Relaxed structures from a DFT study of F on O's site in amorphous In-Ga oxide (In:Ga = 2:1)

They can include metastable forms and reference structures, such as a clean host or a free molecule. Learned potentials proposed many of the starting structures, and made any amorphous part.

A periodic cell (FGa24In48O107, charge +1), relaxed in r2SCAN:
180
Lattice="13.109 0 0 0 13.109 0 0 0 13.109" pbc="T T T"
O 8.318 8.333 0.005
O 6.32 0.925 0.145
In 10.442 1.147 0.098
O 5.683 6.729 0.073
O 1.601 9.823 0.231
In 3.708 10.224 0.196
In 0.281 11.396 0.439
O 8.907 12.676 0.484
In 4.284 0.897 0.569
O 0.977 5.017 0.592
O 8.756 2.18 0.794
O 4.223 3.047 0.76
O 7.096 4.27 0.817
Ga 10.501 9.162 0.9
O 3.478 12.152 0.916
O 11.389 7.507 0.994
O 1.012 2.091 1.053
O 10.851 4.637 1.062
In 7.068 9.707 1.169
In 0.529 7.198 1.411
In 12.744 3.775 1.559
O 11.876 10.291 1.623
In 2.714 4.594 1.688
O 4.862 9.44 1.717
In 9.028 3.979 1.788
O 9.147 10.115 1.825
In 7.472 0.47 1.873
Ga 5.687 3.704 1.891
In 4.787 7.294 1.899
O 2.637 6.837 1.952
O 6.454 11.668 2.008
In 10.347 11.915 1.996
O 8.86 6.086 2.129
O 11.251 0.69 2.175
O 0.919 12.308 2.22
O 4.587 5.079 2.463
Ga 10.765 6.457 2.517
O 6.751 7.888 2.501
Ga 2.717 12.43 2.579
In 0.198 1.12 2.697
O 12.621 5.808 2.674
O 3.657 0.919 2.79
O 6.284 2.253 2.958
O 0.754 8.589 2.953
O 1.595 3.659 3.176
O 10.344 8.251 3.324
O 8.838 0.069 3.437
O 12.071 2.9 3.378
Ga 7.622 6.619 3.461
O 9.203 3.222 3.638
In 5.459 10.781 3.623
In 12.479 9.89 3.678
O 6.641 5.035 3.785
Ga 9.347 9.806 3.769
O 3.35 11.173 3.759
In 2.268 7.548 3.895
In 10.367 1.584 3.972
O 10.743 11.069 4.011
O 7.632 10.445 4.222
O 10.651 5.758 4.325
O 4.303 7.153 4.267
In 4.9 1.243 4.454
In 12.501 4.698 4.501
Ga 4.843 5.352 4.47
O 1.063 1.019 4.552
In 7.477 3.302 4.644
Ga 2.136 2.702 4.692
O 0.567 11.292 4.864
O 3.706 3.992 4.976
O 5.822 12.547 4.97
O 1.168 6.318 5.18
O 7.831 7.168 5.203
Ga 2.296 10.757 5.222
In 7.986 12.398 5.26
In 10.332 7.493 5.367
O 2.404 8.924 5.516
O 5.258 9.707 5.549
O 11.538 0.9 5.589
O 12.114 8.78 5.592
O 9.429 9.355 5.699
Ga 0.068 12.905 5.745
O 8.779 1.474 5.87
O 3.337 1.681 5.858
O 6.048 2.408 5.859
O 0.9 3.611 5.858
In 7.361 9.258 6.023
O 11.404 3.928 6.216
O 5.3 5.758 6.31
O 7.979 4.46 6.37
In 4.448 7.916 6.398
Ga 1.48 5.191 6.627
In 0.739 8.06 6.602
In 11.034 10.466 6.566
Ga 7.087 6.106 6.742
O 2.97 11.621 6.7
O 9.573 11.986 6.668
In 12.54 2.424 6.939
Ga 10.098 0.589 7.001
In 4.318 3.401 6.97
O 7.156 11.202 7.014
In 5.104 11.504 6.982
In 9.875 4.713 7.244
O 9.636 6.838 7.202
O 12.319 11.962 7.176
O 0.808 0.867 7.258
O 6.518 7.921 7.407
In 7.504 2.361 7.478
O 0.22 6.242 7.536
In 2.872 0.484 7.625
O 2.885 4.839 7.712
O 0.714 9.696 7.812
O 3.038 7.665 7.928
O 4.944 0.288 8.031
O 11.206 1.38 8.296
O 8.532 0.636 8.38
O 10.718 9.387 8.363
O 5.839 3.227 8.466
O 4.533 10.171 8.559
O 3.144 2.303 8.736
O 8.896 3.431 8.693
F 0.328 3.71 8.66
O 7.144 5.833 8.741
In 2.505 10.209 8.729
Ga 10.261 7.62 8.771
In 8.037 11.717 8.843
In 12.936 12.974 8.949
Ga 3.065 6.171 8.996
O 10.687 5.474 9.077
Ga 7.015 7.777 9.235
O 2.073 12.314 9.313
In 12.728 5.738 9.438
In 12.532 9.599 9.464
O 7.459 9.715 9.502
Ga 1.658 2.714 9.629
Ga 6.033 4.599 9.761
In 5.409 1.108 9.943
In 9.587 1.818 9.875
O 11.844 7.651 9.948
O 8.818 7.548 9.975
O 0.441 1.468 10.137
O 4.459 5.597 10.129
O 1.603 6.034 10.14
In 8.938 5.201 10.196
O 12.132 11.493 10.159
O 6.346 12.254 10.156
O 1.323 9.485 10.355
In 5.517 10.219 10.444
O 5.741 8.011 10.564
O 9.127 11.465 10.782
O 7.665 1.342 10.883
O 5.534 3.019 10.999
Ga 2.681 12.511 11.098
O 10.692 0.697 11.157
O 1.788 3.436 11.346
O 7.176 4.963 11.282
In 8.617 9.388 11.308
Ga 10.83 11.965 11.334
O 9.559 3.404 11.379
O 3.768 11.025 11.359
O 3.78 0.904 11.479
O 12.381 5.203 11.492
Ga 4.614 6.894 11.683
In 3.819 3.647 11.838
Ga 1.344 5.456 11.926
Ga 1.734 8.67 11.884
In 11.421 7.242 11.98
In 7.474 12.552 11.979
O 9.736 5.935 12.1
O 3.513 8.32 12.145
O 10.671 9.314 12.121
In 0.523 1.635 12.211
O 1.211 12.745 12.185
In 7.409 2.879 12.254
Ga 10.924 4.275 12.298
O 6.809 10.506 12.289
O 0.58 7.323 12.407
O 3.243 5.525 12.492
O 11.882 2.671 12.838
O 11.517 12.239 13.04
In 7.739 6.338 13.088

A periodic cell (FGa24In48O107, charge +1), relaxed in HSE06:
180
Lattice="13.109 0 0 0 13.109 0 0 0 13.109" pbc="T T T"
In 10.447 1.139 0.098
O 5.648 6.684 0.072
O 6.337 0.899 0.163
O 1.599 9.86 0.222
In 3.701 10.22 0.199
In 0.297 11.434 0.443
O 8.92 12.679 0.504
In 4.31 0.886 0.559
O 0.982 4.996 0.595
O 4.226 3.03 0.746
O 8.767 2.19 0.76
O 7.1 4.263 0.811
Ga 10.559 9.178 0.925
O 3.508 12.151 0.914
O 0.965 2.104 1.046
O 10.835 4.598 1.019
O 11.387 7.499 1.013
In 7.059 9.69 1.166
In 0.517 7.151 1.429
In 12.714 3.769 1.529
O 11.904 10.318 1.633
In 2.707 4.581 1.706
O 4.864 9.419 1.69
In 9.028 3.974 1.777
O 9.163 10.091 1.814
In 7.479 0.451 1.88
Ga 5.683 3.691 1.879
In 4.779 7.283 1.895
O 2.625 6.814 1.968
O 6.477 11.638 2.034
In 10.351 11.911 1.996
O 11.258 0.678 2.175
O 8.876 6.067 2.167
O 0.954 12.347 2.206
O 4.582 5.054 2.463
O 6.738 7.867 2.493
Ga 10.752 6.476 2.554
Ga 2.749 12.433 2.573
In 0.206 1.136 2.699
O 12.59 5.766 2.663
O 3.701 0.905 2.789
O 6.291 2.259 2.957
O 0.724 8.553 2.955
O 1.621 3.627 3.179
O 10.349 8.256 3.343
O 8.835 0.076 3.442
O 12.061 2.902 3.356
Ga 7.618 6.621 3.469
O 9.187 3.198 3.618
In 5.477 10.791 3.647
In 12.495 9.896 3.689
O 6.632 5.046 3.798
Ga 9.352 9.81 3.77
O 3.371 11.171 3.753
In 2.258 7.548 3.897
In 10.366 1.578 3.957
O 10.751 11.062 3.987
O 7.645 10.448 4.241
O 4.284 7.152 4.25
O 10.68 5.787 4.363
In 4.92 1.245 4.457
In 12.479 4.673 4.497
Ga 4.838 5.358 4.476
O 1.047 1.035 4.554
In 7.478 3.324 4.642
Ga 2.137 2.706 4.709
O 0.589 11.303 4.847
O 3.705 4.01 5.013
O 5.84 12.556 4.979
O 1.163 6.335 5.19
O 7.839 7.188 5.203
Ga 2.315 10.765 5.218
In 7.988 12.403 5.264
In 10.347 7.518 5.385
O 2.393 8.933 5.502
O 11.531 0.91 5.577
O 12.12 8.808 5.598
O 5.271 9.706 5.563
O 9.437 9.367 5.706
Ga 0.064 12.909 5.732
O 3.347 1.677 5.846
O 6.055 2.423 5.849
O 8.766 1.48 5.879
O 0.886 3.624 5.855
In 7.373 9.272 6.036
O 11.405 3.923 6.229
O 5.314 5.82 6.293
O 7.989 4.481 6.362
In 4.465 7.908 6.386
Ga 1.472 5.202 6.626
In 0.741 8.075 6.595
In 11.025 10.476 6.58
O 9.58 12.001 6.633
Ga 7.098 6.128 6.738
O 2.999 11.639 6.681
In 12.531 2.413 6.931
Ga 10.084 0.6 6.992
In 4.296 3.382 6.982
O 7.16 11.212 7.035
In 5.111 11.504 7.011
O 0.804 0.864 7.25
In 9.88 4.722 7.242
O 9.666 6.839 7.203
O 12.33 11.957 7.157
O 6.546 7.941 7.416
In 7.5 2.378 7.468
In 2.872 0.477 7.623
O 0.242 6.269 7.556
O 2.885 4.851 7.702
O 0.74 9.68 7.835
O 3.073 7.669 7.923
O 4.932 0.285 8.066
O 11.199 1.369 8.283
O 8.518 0.632 8.381
O 5.836 3.253 8.442
O 10.751 9.373 8.354
O 4.524 10.202 8.591
O 3.107 2.305 8.695
O 8.9 3.427 8.669
F 0.313 3.711 8.666
O 7.145 5.844 8.743
Ga 10.262 7.622 8.78
In 2.508 10.198 8.763
In 8.008 11.729 8.874
In 12.941 12.965 8.929
Ga 3.058 6.176 8.989
O 10.684 5.482 9.079
Ga 7.012 7.79 9.243
O 2.075 12.303 9.313
In 12.723 5.761 9.444
In 12.541 9.592 9.466
O 7.455 9.727 9.529
Ga 1.64 2.707 9.617
Ga 6.021 4.609 9.748
In 9.57 1.818 9.859
In 5.422 1.088 9.971
O 8.815 7.562 9.968
O 11.834 7.658 9.975
O 0.439 1.45 10.128
O 4.459 5.617 10.122
O 1.597 6.021 10.14
O 12.12 11.492 10.132
In 8.931 5.21 10.182
O 6.352 12.252 10.181
O 1.315 9.473 10.37
In 5.522 10.223 10.465
O 5.736 8.023 10.571
O 9.129 11.454 10.791
O 7.646 1.34 10.888
O 5.518 3.019 10.985
Ga 2.69 12.503 11.097
O 10.638 0.696 11.158
O 1.802 3.408 11.336
O 9.549 3.411 11.336
O 7.175 4.947 11.266
In 8.603 9.387 11.329
Ga 10.832 11.978 11.314
O 3.769 11.014 11.368
O 3.808 0.875 11.477
O 12.37 5.21 11.492
Ga 4.599 6.901 11.679
In 3.82 3.65 11.841
Ga 1.344 5.463 11.932
Ga 1.717 8.671 11.909
In 11.393 7.223 11.998
In 7.493 12.551 11.994
O 9.712 5.929 12.091
In 0.53 1.646 12.198
In 7.424 2.886 12.237
O 3.493 8.315 12.154
O 10.64 9.274 12.153
O 1.23 12.769 12.189
Ga 10.913 4.255 12.267
O 6.818 10.529 12.304
O 0.575 7.318 12.435
O 3.228 5.512 12.476
O 11.874 2.65 12.793
O 11.528 12.234 13.017
In 7.702 6.321 13.057
O 8.219 8.307 13.08

A periodic cell (FGa24In48O107, charge -1), relaxed in r2SCAN:
180
Lattice="13.109 0 0 0 13.109 0 0 0 13.109" pbc="T T T"
O 6.329 0.927 0.138
In 10.42 1.18 0.17
O 1.691 9.844 0.233
In 0.294 11.357 0.387
In 4.292 0.99 0.532
O 8.893 12.694 0.478
O 7.056 4.265 0.699
O 4.266 3.135 0.842
O 0.82 5.059 0.812
O 3.544 12.177 0.75
O 8.75 2.228 0.874
Ga 10.554 9.189 0.891
O 11.392 7.525 1.005
O 0.993 2.058 1.124
In 7.043 9.734 1.074
O 10.807 4.627 1.185
O 4.858 9.46 1.516
In 0.535 7.216 1.582
In 4.715 7.331 1.628
O 11.899 10.291 1.644
In 12.695 3.739 1.774
In 2.715 4.614 1.753
O 8.81 6.239 1.833
O 9.149 10.05 1.788
In 7.476 0.543 1.888
Ga 5.771 3.832 1.99
In 8.905 4.06 1.97
O 6.482 11.664 1.964
In 10.28 11.911 2.024
O 2.705 6.898 2.145
O 11.278 0.678 2.243
O 0.964 12.255 2.16
Ga 10.685 6.417 2.438
Ga 2.779 12.316 2.426
O 6.587 7.89 2.452
O 3.647 0.822 2.716
In 0.228 1.025 2.73
O 4.577 5.118 2.74
O 12.546 5.958 2.85
O 6.179 2.246 2.97
O 0.858 8.71 2.998
O 1.588 3.63 3.183
O 7.036 4.863 3.231
Ga 7.622 6.64 3.266
O 10.245 8.138 3.355
O 8.85 13.086 3.401
O 8.965 2.935 3.637
O 12.017 2.982 3.613
In 5.481 10.807 3.57
O 3.331 11.039 3.627
In 12.536 9.999 3.686
Ga 9.36 9.72 3.784
In 10.345 1.55 4.035
In 2.384 7.783 4.05
O 10.695 11.043 4.018
O 10.281 5.523 4.088
O 7.659 10.424 4.193
In 4.854 1.235 4.389
O 1.005 1.076 4.604
Ga 4.593 5.465 4.628
In 7.318 3.464 4.71
In 12.382 4.955 4.663
Ga 1.945 2.766 4.784
O 0.569 11.433 4.813
O 4.234 7.229 4.875
O 5.834 12.578 4.864
O 7.777 7.092 5.04
O 1.258 6.441 5.206
Ga 2.282 10.866 5.18
O 3.258 4.343 5.252
In 8.005 12.382 5.254
In 10.182 7.278 5.353
O 12.09 8.908 5.471
O 5.254 9.846 5.491
O 11.495 0.863 5.665
O 2.361 9.094 5.725
O 9.392 9.235 5.717
O 3.339 1.854 5.781
Ga 0.046 12.97 5.822
O 8.826 1.259 5.9
O 6.079 2.271 5.894
O 0.744 3.765 5.937
O 5.835 5.022 5.907
In 7.304 9.221 5.95
O 11.773 6.196 6.315
O 8.281 4.301 6.381
O 3.023 11.957 6.423
Ga 1.911 5.195 6.454
In 0.399 7.867 6.582
In 11.039 10.391 6.557
Ga 7.331 6.014 6.695
In 4.307 8.405 6.731
O 7.117 11.247 6.935
In 5.089 11.707 6.856
O 9.577 11.848 6.9
In 12.307 2.587 7.002
In 4.473 3.394 6.982
Ga 10.123 0.481 7.086
In 10.274 4.595 7.125
O 9.198 6.692 7.224
O 12.378 11.891 7.192
O 0.706 1.013 7.283
O 6.418 7.85 7.284
In 7.659 2.404 7.458
In 2.782 0.593 7.593
O 3.295 5.027 7.723
O 1.025 6.267 7.86
O 0.676 9.462 7.897
O 4.844 0.375 8.018
O 10.732 9.19 8.28
O 4.473 10.236 8.305
O 8.545 0.663 8.422
O 11.21 1.229 8.419
O 5.944 3.115 8.549
O 3.285 7.911 8.479
O 3.083 2.398 8.701
O 9.044 3.445 8.743
O 6.987 5.788 8.666
Ga 10.189 7.47 8.675
In 8.124 11.702 8.735
F 0.324 3.751 8.829
In 2.457 10.014 8.893
O 10.771 5.589 8.989
Ga 2.853 6.232 9.04
In 12.926 12.972 8.962
Ga 7.026 7.712 9.094
O 2.009 12.262 9.222
O 7.512 9.706 9.348
In 12.832 5.793 9.448
In 12.458 9.566 9.493
Ga 1.663 2.728 9.727
Ga 6.007 4.582 9.791
In 5.439 1.176 9.895
In 9.609 1.797 9.928
O 8.772 7.482 9.929
O 11.871 7.627 10.007
O 6.394 12.284 10.022
In 9.024 5.119 10.14
O 12.043 11.476 10.138
O 0.481 1.438 10.206
In 5.562 10.306 10.21
O 4.405 5.562 10.312
O 1.619 6.036 10.401
O 5.786 8.116 10.418
O 1.203 9.508 10.508
O 9.108 11.446 10.78
O 7.65 1.354 10.891
Ga 2.659 12.519 10.992
O 5.502 3.05 11.064
O 3.7 10.939 11.08
O 10.676 0.691 11.249
O 7.249 4.965 11.202
In 8.596 9.36 11.209
O 3.83 0.82 11.402
O 9.595 3.378 11.446
Ga 10.801 11.959 11.377
O 1.831 3.401 11.465
O 12.39 5.167 11.541
Ga 4.731 7.034 11.493
In 3.873 3.868 11.917
In 7.447 12.559 11.941
In 11.458 7.226 12.007
Ga 1.712 8.596 11.956
Ga 1.234 5.39 12.124
O 9.785 5.919 12.056
O 3.515 8.264 12.12
O 10.635 9.295 12.117
O 6.68 10.568 12.194
O 1.228 12.724 12.153
In 0.524 1.629 12.278
In 7.419 2.864 12.282
Ga 10.923 4.275 12.408
O 0.56 7.317 12.573
O 3.067 5.479 12.847
O 11.888 2.678 12.951
In 7.763 6.293 12.971
O 5.655 6.623 13.026
O 8.125 8.343 12.952
In 3.784 10.281 13.083
O 11.514 12.208 13.076

A periodic cell (FGa24In48O107, charge -1), relaxed in HSE06:
180
Lattice="13.109 0 0 0 13.109 0 0 0 13.109" pbc="T T T"
O 6.359 0.9 0.147
In 10.433 1.163 0.172
O 1.674 9.868 0.198
In 0.307 11.39 0.384
In 4.33 0.974 0.52
O 8.917 12.692 0.498
O 7.058 4.245 0.701
O 3.579 12.174 0.741
O 4.278 3.107 0.827
O 0.812 5.058 0.834
O 8.77 2.228 0.854
Ga 10.577 9.21 0.909
O 11.388 7.536 1.024
O 0.942 2.059 1.121
In 7.033 9.735 1.063
O 10.803 4.613 1.177
O 4.877 9.437 1.427
In 0.53 7.187 1.608
In 4.706 7.338 1.599
O 11.905 10.327 1.658
In 12.687 3.729 1.766
In 2.718 4.605 1.761
O 8.791 6.219 1.825
O 9.155 10.041 1.798
In 7.495 0.536 1.89
Ga 5.772 3.805 1.993
In 8.908 4.05 1.968
O 6.504 11.639 1.993
In 10.273 11.907 2.05
O 1.007 12.27 2.144
O 2.722 6.894 2.166
O 11.295 0.655 2.252
Ga 10.664 6.417 2.437
Ga 2.82 12.317 2.413
O 6.556 7.864 2.455
O 3.691 0.809 2.71
In 0.245 1.012 2.726
O 4.569 5.066 2.758
O 12.521 5.953 2.865
O 6.194 2.222 2.965
O 0.857 8.699 2.991
O 1.608 3.605 3.169
O 7.035 4.841 3.234
Ga 7.602 6.623 3.263
O 10.202 8.111 3.373
O 8.856 13.087 3.408
O 8.961 2.908 3.62
O 12.001 2.993 3.597
In 5.519 10.846 3.617
O 3.375 11.047 3.616
In 12.569 10.021 3.691
Ga 9.369 9.712 3.799
In 10.355 1.548 4.024
O 10.705 11.027 4.019
O 10.241 5.499 4.063
In 2.38 7.792 4.062
O 7.684 10.441 4.231
In 4.864 1.244 4.394
O 0.985 1.101 4.601
Ga 4.573 5.464 4.631
In 7.338 3.456 4.707
In 12.314 4.933 4.653
Ga 1.937 2.786 4.79
O 0.606 11.462 4.791
O 4.224 7.228 4.877
O 5.854 12.602 4.888
O 7.773 7.074 5.038
O 1.265 6.481 5.237
Ga 2.317 10.891 5.168
O 3.231 4.365 5.275
In 10.113 7.238 5.343
In 8.012 12.396 5.269
O 12.116 8.953 5.461
O 5.281 9.86 5.508
O 11.486 0.873 5.661
O 2.399 9.128 5.704
O 9.395 9.214 5.731
O 3.348 1.875 5.767
Ga 0.044 12.98 5.812
O 8.816 1.252 5.91
O 6.08 2.298 5.887
O 0.713 3.781 5.923
O 5.81 5.035 5.918
In 7.318 9.246 5.98
O 11.733 6.201 6.271
O 8.269 4.293 6.384
O 3.061 11.995 6.395
Ga 1.872 5.206 6.468
In 0.358 7.863 6.581
In 11.038 10.386 6.555
Ga 7.311 6.009 6.7
In 4.311 8.409 6.708
In 5.098 11.715 6.887
O 9.584 11.847 6.916
In 12.299 2.584 7
In 4.463 3.419 6.979
O 7.122 11.269 6.952
Ga 10.119 0.484 7.087
In 10.26 4.591 7.146
O 9.181 6.67 7.232
O 12.383 11.891 7.17
O 0.705 1.013 7.274
O 6.426 7.871 7.283
In 7.647 2.416 7.461
In 2.789 0.601 7.584
O 3.24 5.004 7.746
O 0.973 6.276 7.869
O 0.691 9.443 7.895
O 4.841 0.373 8.042
O 10.786 9.146 8.251
O 4.465 10.245 8.316
O 8.54 0.679 8.424
O 11.209 1.223 8.413
O 3.29 7.896 8.445
O 5.933 3.126 8.541
O 3.057 2.388 8.688
O 9.035 3.459 8.745
O 6.956 5.804 8.666
Ga 10.175 7.466 8.67
In 8.125 11.719 8.747
F 0.307 3.755 8.85
In 2.463 9.988 8.885
In 12.937 12.962 8.94
O 10.77 5.608 8.993
Ga 2.85 6.233 9.048
Ga 7.019 7.723 9.095
O 2.016 12.255 9.215
O 7.517 9.721 9.358
In 12.828 5.811 9.479
In 12.477 9.549 9.485
Ga 1.647 2.718 9.719
Ga 6.002 4.587 9.794
In 5.445 1.176 9.904
In 9.604 1.809 9.919
O 8.764 7.494 9.92
O 11.874 7.635 10.05
O 6.412 12.295 10.027
O 12.052 11.464 10.109
O 0.473 1.421 10.201
In 9.031 5.127 10.151
In 5.576 10.328 10.21
O 4.404 5.575 10.318
O 1.617 6.034 10.413
O 5.78 8.142 10.414
O 1.218 9.48 10.491
O 9.128 11.444 10.767
O 7.646 1.365 10.897
Ga 2.674 12.521 10.978
O 5.497 3.059 11.06
O 3.722 10.943 11.084
O 10.631 0.691 11.248
O 7.258 4.961 11.195
In 8.577 9.372 11.227
Ga 10.819 11.97 11.348
O 3.861 0.805 11.395
O 9.6 3.392 11.424
O 1.839 3.378 11.456
Ga 4.738 7.052 11.482
O 12.389 5.174 11.558
In 3.87 3.858 11.922
In 7.485 12.57 11.936
In 11.437 7.228 12.032
Ga 1.696 8.584 11.958
Ga 1.228 5.396 12.143
O 9.779 5.92 12.06
O 3.494 8.247 12.114
O 10.599 9.276 12.145
O 6.746 10.591 12.183
O 1.26 12.748 12.157
In 0.527 1.636 12.268
In 7.432 2.87 12.278
Ga 10.922 4.268 12.405
O 0.557 7.314 12.605
O 11.878 2.664 12.927
O 3.046 5.435 12.868
O 8.058 8.329 12.934
In 7.746 6.285 12.974
O 5.635 6.591 13.015
O 11.542 12.212 13.039
In 3.754 10.278 13.069
